Relaxed surfaces of Hf2ZrN4 (Pnma)

Miller indices refer to the conventional cell with roughly a = 9.7 Å, b = 3.2 Å, c = 10.7 Å. A slab's termination, or an adsorbate's site, needn't be the most stable one. Unless it was free, the lattice is the bulk crystal's, which may come from another functional.

A (201) slab (40 Hf, 80 N and 20 Zr atoms), relaxed in r2SCAN+rVV10 with the first 56 atoms held:
140
Lattice="3.2379 0 0 0 23.5586 0 0 0 39.4444" pbc="T T F"
Hf 0.809 16.155 15.706
Zr 0.809 13.127 15.811
N 2.428 3.743 16.148
Zr 2.428 19.158 16.119
N 0.809 6.495 16.154
N 2.428 21.346 16.169
N 2.428 11.904 16.327
N 2.428 9.038 16.411
N 2.428 14.869 16.447
Hf 0.809 22.625 16.443
N 2.428 0.744 16.456
Hf 0.809 2.341 16.637
N 0.809 17.968 16.707
Hf 2.428 5.409 17.432
Hf 0.809 8.408 17.557
N 2.428 19.408 18.282
Hf 2.428 11.476 18.352
N 0.809 13.073 18.533
Hf 2.428 14.751 18.546
N 0.809 22.507 18.542
N 0.809 4.779 18.578
N 0.809 1.913 18.662
N 2.428 7.322 18.835
N 0.809 10.074 18.841
N 0.809 16.03 18.82
Zr 0.809 18.218 18.87
Zr 2.428 0.69 19.178
Hf 2.428 21.221 19.283
Hf 0.809 6.413 20.162
Zr 0.809 3.386 20.266
Zr 2.428 9.416 20.575
N 2.428 11.604 20.625
N 2.428 17.56 20.603
N 0.809 20.312 20.609
N 2.428 2.163 20.782
N 2.428 5.127 20.902
Hf 0.809 12.884 20.898
N 2.428 14.561 20.912
N 2.428 22.855 20.866
Hf 0.809 16.158 21.092
N 0.809 8.226 21.162
Hf 2.428 19.226 21.887
Hf 0.809 22.226 22.013
N 2.428 9.666 22.738
Hf 2.428 1.734 22.808
N 0.809 3.332 22.988
Hf 2.428 5.009 23.002
N 0.809 12.765 22.998
N 0.809 18.596 23.034
N 0.809 15.73 23.118
N 0.809 0.333 23.296
N 0.809 6.288 23.275
Zr 0.809 8.476 23.325
N 2.428 21.139 23.291
Zr 2.428 14.507 23.634
Hf 2.428 11.479 23.738
N 2.428 5.96 8.066
Hf 0.809 4.872 8.722
N 2.428 15.346 9.344
Hf 2.428 7.483 9.509
N 0.809 9.043 9.613
N 0.809 18.493 9.7
Hf 2.428 10.773 9.846
N 0.809 12.063 9.833
N 0.809 21.545 9.808
N 2.428 3.507 9.891
Zr 0.809 14.382 10.075
Hf 2.428 17.285 10.25
Zr 2.428 20.288 10.23
N 0.809 6.116 10.268
Hf 0.809 2.557 11.027
Zr 0.809 22.799 11.406
N 2.428 1.062 11.699
Zr 2.428 5.399 11.733
N 2.428 13.518 11.745
N 0.809 16.193 11.714
N 2.428 7.617 11.79
N 2.428 10.561 11.908
N 2.428 21.631 11.939
Hf 0.809 8.866 12.045
N 2.428 18.86 11.996
Hf 0.809 12.251 12.24
N 0.809 4.086 12.29
Hf 2.428 15.235 12.99
Hf 0.809 18.168 13.03
N 2.428 5.583 13.856
Hf 2.428 21.171 13.917
Hf 2.428 0.931 13.98
N 0.809 8.721 14.113
N 0.809 14.476 14.126
N 0.809 22.847 14.06
N 0.809 11.631 14.201
N 0.809 2.192 14.359
Zr 0.809 4.367 14.435
N 2.428 17.036 14.389
N 0.809 19.8 14.413
Hf 2.428 7.405 14.832
Zr 2.428 10.441 14.774
Hf 0.809 20.229 24.613
Zr 0.809 17.193 24.67
N 2.428 7.835 25.031
Zr 2.428 23.267 25.009
N 2.428 1.883 25.086
N 0.809 10.598 25.056
N 2.428 16.003 25.243
N 2.428 13.158 25.318
N 2.428 18.913 25.331
N 2.428 4.787 25.385
Hf 0.809 3.145 25.465
Hf 0.809 6.463 25.527
N 0.809 22.051 25.588
Hf 2.428 9.466 26.414
Hf 0.809 12.4 26.454
Hf 2.428 15.383 27.204
N 2.428 23.548 27.154
N 0.809 8.774 27.448
Hf 2.428 18.768 27.399
N 0.809 6.003 27.505
N 0.809 17.073 27.537
N 0.809 3.014 27.746
N 2.428 11.441 27.73
N 0.809 14.116 27.699
N 0.809 20.017 27.654
Zr 0.809 22.235 27.711
Zr 2.428 4.835 28.039
Hf 2.428 1.518 28.418
Zr 0.809 7.346 29.214
Hf 0.809 10.349 29.195
N 2.428 21.518 29.177
Zr 2.428 13.252 29.37
N 0.809 0.568 29.553
N 2.428 6.089 29.637
N 2.428 15.571 29.612
Hf 0.809 16.862 29.598
N 2.428 9.141 29.745
N 2.428 18.591 29.832
Hf 0.809 20.151 29.936
N 0.809 12.288 30.1
Hf 2.428 22.762 30.722
N 0.809 21.674 31.378
